Relaxed structures: Pnma IrGe(001) on Pm-3m HoHg(100)

2 cells of IrGe(001) on 3 of HoHg(100), with [010] along [010]; the film is strained by +3.1% and −1.2% in the plane and −0.8% along its normal. The learned potential PET-MAD placed the film on the substrate, for up to three pairs of terminations. DFT then relaxed up to 6 Å on each side of the interface, with the rest of the substrate held and the rest of the film rigid, and the same atoms of each slab alone.

The interface (16 Ge, 12 Hg, 12 Ho and 16 Ir atoms), relaxed in r2SCAN+rVV10:
56
Lattice="3.66 0 0 0 10.98 0 0 0 40.32" pbc="T T F"
Hg 1.829 1.824 7.278
Hg 1.829 5.484 7.278
Hg 1.829 9.144 7.278
Ho 0 3.655 8.961
Ho 0 7.315 8.961
Ho 0 10.975 8.961
Hg 1.834 1.836 10.844
Hg 1.834 5.496 10.844
Hg 1.834 9.156 10.844
Ho 0 0 12.724
Ho 0 3.66 12.724
Ho 0 7.32 12.724
Hg 1.83 1.83 14.554
Hg 1.83 5.49 14.554
Hg 1.83 9.15 14.554
Ho 3.659 3.635 16.277
Ho 3.658 10.924 16.407
Ho 3.657 7.379 16.555
Hg 1.827 5.446 17.994
Hg 1.827 1.776 18.109
Hg 1.826 9.177 18.401
Ho 3.654 3.706 19.825
Ho 3.655 0.221 20.213
Ho 1.823 6.788 20.809
Ge 1.824 9.638 21.78
Ge 1.824 4.047 21.892
Ir 3.654 2.404 22.444
Ir 3.653 8.038 22.55
Ir 3.654 5.29 22.89
Ir 3.654 10.764 23.054
Ge 1.824 1.402 23.818
Ge 1.823 6.909 23.862
Ge 3.653 3.652 24.824
Ge 3.653 9.104 24.919
Ir 1.823 5.261 25.634
Ir 1.823 10.761 25.649
Ir 1.823 2.53 26.079
Ir 1.823 8.012 26.138
Ge 3.653 0.816 26.925
Ge 3.653 6.306 26.925
Ge 1.823 4.22 27.955
Ge 1.823 9.71 27.955
Ir 3.654 2.515 28.737
Ir 3.654 8.005 28.737
Ir 3.652 5.256 29.263
Ir 3.652 10.746 29.263
Ge 1.823 1.437 30.017
Ge 1.823 6.927 30.017
Ge 3.653 3.573 31.064
Ge 3.653 9.063 31.064
Ir 1.822 5.203 31.83
Ir 1.822 10.693 31.83
Ir 1.821 2.478 32.258
Ir 1.821 7.968 32.258
Ge 3.655 0.848 32.922
Ge 3.655 6.338 32.922

The strained slab of Pnma IrGe(001) alone (16 Ge and 16 Ir atoms), relaxed in r2SCAN+rVV10:
32
Lattice="3.66 0 0 0 10.98 0 0 0 24" pbc="T T F"
Ge 1.821 4.136 6.51
Ge 1.821 9.626 6.511
Ir 3.65 2.534 7.171
Ir 3.65 8.024 7.171
Ir 3.651 5.33 7.569
Ir 3.651 10.82 7.569
Ge 1.821 1.425 8.39
Ge 1.821 6.915 8.39
Ge 3.651 3.596 9.41
Ge 3.651 9.086 9.41
Ir 1.821 5.25 10.197
Ir 1.821 10.74 10.197
Ir 1.821 2.496 10.673
Ir 1.821 7.986 10.673
Ge 3.651 0.782 11.483
Ge 3.651 6.272 11.483
Ge 1.821 4.187 12.513
Ge 1.821 9.677 12.513
Ir 3.651 2.481 13.295
Ir 3.651 7.971 13.295
Ir 3.65 5.223 13.821
Ir 3.65 10.713 13.821
Ge 1.821 1.403 14.575
Ge 1.821 6.893 14.575
Ge 3.651 3.54 15.622
Ge 3.651 9.03 15.622
Ir 1.819 5.169 16.388
Ir 1.819 10.659 16.388
Ir 1.819 2.445 16.816
Ir 1.819 7.935 16.816
Ge 3.653 0.815 17.48
Ge 3.653 6.305 17.48
